Relaxed surfaces of Ir3S8 (R-3)

Miller indices refer to the conventional cell with roughly a = 8.0 Å, c = 10.0 Å. A slab's termination, or an adsorbate's site, needn't be the most stable one. Unless it was free, the lattice is the bulk crystal's, which may come from another functional.

A (10-11) slab (12 Ir and 32 S atoms), relaxed in RPBE:
44
Lattice="8.091 0 0 0 8.1925 0 0 0 25.8327" pbc="T T F"
Ir 4.059 4.489 7.542
S 5.598 6.004 7.718
S 7.045 1.53 7.82
S 0.893 2.212 7.827
S 2.157 5.452 7.796
S 4.083 3.022 9.184
S 3.105 0.023 9.354
S 0.002 7.252 9.411
S 7.23 4.168 9.494
Ir 1.968 2.062 10.03
Ir 6.138 2.096 9.984
Ir 1.991 6.158 10.066
Ir 6.099 6.199 10.065
S 4.947 0.06 10.509
S 0.022 0.93 10.71
S 0.915 4.126 10.69
S 4.057 5.068 10.713
S 2.892 2.114 12.276
S 6.015 2.946 12.262
S 6.933 6.224 12.303
S 1.999 7.061 12.295
Ir 0.002 0.045 12.927
Ir 4.044 4.152 12.906
S 2.046 5.329 13.537
S 5.204 6.166 13.53
S 6.121 1.252 13.571
S 1.154 2.083 13.557
S 3.131 0.071 15.142
S 4.024 3.267 15.123
S 8.08 7.322 15.119
S 7.19 4.137 15.323
Ir 2.078 2.135 15.803
Ir 5.998 2.101 15.849
Ir 2.055 6.231 15.767
Ir 6.037 6.19 15.767
S 4.907 0.03 16.339
S 4.044 5.138 16.421
S 0.94 4.174 16.478
S 8.053 1.175 16.648
S 3.152 1.985 18.006
S 5.092 2.667 18.012
S 1.889 6.938 18.037
S 6.538 6.385 18.115
Ir 8.078 7.901 18.291

A (10-11) slab with OH added as an adsorbate (1 H, 12 Ir, 1 O and 32 S atoms, net moment 1 μB), relaxed in RPBE with the first 23 atoms held:
46
Lattice="8.091 0 0 0 8.1925 0 0 0 25.8327" pbc="T T F"
Ir 4.059 4.489 6.292
S 2.157 5.452 6.546
S 5.598 6.004 6.468
S 7.045 1.53 6.57
S 0.893 2.212 6.577
S 4.083 3.022 7.934
S 3.105 0.023 8.104
S 7.23 4.168 8.244
S 0.002 7.252 8.161
Ir 6.139 2.096 8.734
Ir 1.968 2.062 8.78
Ir 1.991 6.158 8.816
Ir 6.099 6.199 8.815
S 4.947 0.06 9.259
S 0.915 4.126 9.44
S 0.022 0.93 9.46
S 4.057 5.068 9.463
S 2.892 2.114 11.026
S 6.015 2.946 11.012
S 1.999 7.061 11.045
S 6.933 6.224 11.053
Ir 0.002 0.045 11.677
Ir 4.044 4.152 11.656
S 6.109 1.231 12.299
S 1.154 2.075 12.293
S 2.04 5.333 12.281
S 5.205 6.17 12.275
S 3.135 0.017 13.928
S 4.024 3.256 13.857
S 7.173 4.107 14.014
S 8.081 7.354 13.957
Ir 2.064 2.093 14.513
Ir 6 2.061 14.546
Ir 2.042 6.197 14.535
Ir 6.025 6.17 14.545
S 4.035 5.106 15.149
S 4.919 8.187 15.123
S 8.077 1.017 15.225
S 0.901 4.12 15.181
S 3.108 2.123 16.732
S 5.112 2.579 16.735
S 6.618 5.975 16.882
S 1.879 6.526 16.932
Ir 0.003 7.394 17.485
O 7.853 0.9 18.362
H 7.816 0.75 19.326

A (10-11) slab with OH added as an adsorbate (1 H, 12 Ir, 1 O and 32 S atoms, net moment 1 μB), relaxed in RPBE with the first 23 atoms held:
46
Lattice="8.091 0 0 0 8.1925 0 0 0 25.8327" pbc="T T F"
Ir 4.059 4.489 6.292
S 2.157 5.452 6.546
S 5.598 6.004 6.468
S 7.045 1.53 6.57
S 0.893 2.212 6.577
S 4.083 3.022 7.934
S 3.105 0.023 8.104
S 7.23 4.168 8.244
S 0.002 7.252 8.161
Ir 6.139 2.096 8.734
Ir 1.968 2.062 8.78
Ir 1.991 6.158 8.816
Ir 6.099 6.199 8.815
S 4.947 0.06 9.259
S 0.915 4.126 9.44
S 0.022 0.93 9.46
S 4.057 5.068 9.463
S 2.892 2.114 11.026
S 6.015 2.946 11.012
S 1.999 7.061 11.045
S 6.933 6.224 11.053
Ir 0.002 0.045 11.677
Ir 4.044 4.152 11.656
S 6.126 1.256 12.335
S 1.158 2.083 12.318
S 2.045 5.331 12.293
S 5.2 6.163 12.277
S 3.125 0.073 13.877
S 4.029 3.282 13.889
S 8.08 7.309 13.851
S 7.204 4.135 14.104
Ir 2.045 6.244 14.515
Ir 6.064 6.218 14.5
Ir 2.082 2.131 14.583
Ir 5.996 2.104 14.615
S 4.904 0.028 15.071
S 4.054 5.161 15.176
S 0.936 4.186 15.265
S 8.065 1.058 15.389
S 3.123 2.034 16.768
S 5.099 2.599 16.786
S 6.649 6.534 16.81
S 1.957 6.986 16.801
Ir 0.073 8.081 17.265
O 0.364 8.117 19.207
H 1.073 7.528 19.522

A (10-11) slab with OH added as an adsorbate (1 H, 12 Ir, 1 O and 32 S atoms), relaxed in RPBE with the first 23 atoms held:
46
Lattice="8.091 0 0 0 8.1925 0 0 0 25.8327" pbc="T T F"
Ir 4.059 4.489 6.292
S 2.157 5.452 6.546
S 5.598 6.004 6.468
S 7.045 1.53 6.57
S 0.893 2.212 6.577
S 4.083 3.022 7.934
S 3.105 0.023 8.104
S 7.23 4.168 8.244
S 0.002 7.252 8.161
Ir 6.139 2.096 8.734
Ir 1.968 2.062 8.78
Ir 1.991 6.158 8.816
Ir 6.099 6.199 8.815
S 4.947 0.06 9.259
S 0.915 4.126 9.44
S 0.022 0.93 9.46
S 4.057 5.068 9.463
S 2.892 2.114 11.026
S 6.015 2.946 11.012
S 1.999 7.061 11.045
S 6.933 6.224 11.053
Ir 0.002 0.045 11.677
Ir 4.044 4.152 11.656
S 6.057 1.239 12.276
S 1.173 2.115 12.264
S 2.066 5.318 12.324
S 5.211 6.135 12.324
S 3.129 0.024 13.792
S 8.071 7.231 13.837
S 4.035 3.21 13.992
S 7.206 4.143 14.121
Ir 1.998 1.978 14.49
Ir 6.078 2.03 14.542
Ir 2.061 6.268 14.546
Ir 6.056 6.231 14.558
S 8.07 1.009 14.966
S 4.905 0.038 15.082
S 0.946 4.135 15.263
S 4.057 5.212 15.299
S 1.9 7.259 16.783
S 2.266 1.217 16.874
S 6.59 6.737 16.916
Ir 8.035 0.397 17.016
S 6.247 1.977 17.09
H 7.548 3.758 17.247
O 6.768 3.422 17.745

A (10-11) slab with O2H added as an adsorbate (1 H, 12 Ir, 2 O and 32 S atoms, net moment 1 μB), relaxed in RPBE with the first 23 atoms held:
47
Lattice="8.091 0 0 0 8.1925 0 0 0 25.8327" pbc="T T F"
Ir 4.059 4.489 6.292
S 2.157 5.452 6.546
S 5.598 6.004 6.468
S 7.045 1.53 6.57
S 0.893 2.212 6.577
S 4.083 3.022 7.934
S 3.105 0.023 8.104
S 7.23 4.168 8.244
S 0.002 7.252 8.161
Ir 6.139 2.096 8.734
Ir 1.968 2.062 8.78
Ir 1.991 6.158 8.816
Ir 6.099 6.199 8.815
S 4.947 0.06 9.259
S 0.915 4.126 9.44
S 0.022 0.93 9.46
S 4.057 5.068 9.463
S 2.892 2.114 11.026
S 6.015 2.946 11.012
S 1.999 7.061 11.045
S 6.933 6.224 11.053
Ir 0.002 0.045 11.677
Ir 4.044 4.152 11.656
S 6.126 1.254 12.337
S 1.157 2.083 12.322
S 2.047 5.328 12.284
S 5.201 6.165 12.281
S 8.083 7.297 13.849
S 3.109 0.078 13.889
S 4.028 3.283 13.886
S 7.189 4.143 14.095
Ir 2.029 6.238 14.511
Ir 6.052 6.218 14.506
Ir 2.076 2.147 14.589
Ir 5.984 2.109 14.616
S 4.892 0.027 15.079
S 4.044 5.166 15.176
S 0.921 4.191 15.255
S 8.07 1.096 15.412
S 3.114 2.093 16.773
S 5.103 2.601 16.784
S 6.549 6.505 16.849
S 1.835 6.941 16.785
Ir 0.015 8.07 17.273
O 7.749 7.902 19.205
O 0.62 0.663 19.796
H 0.006 1.352 20.126
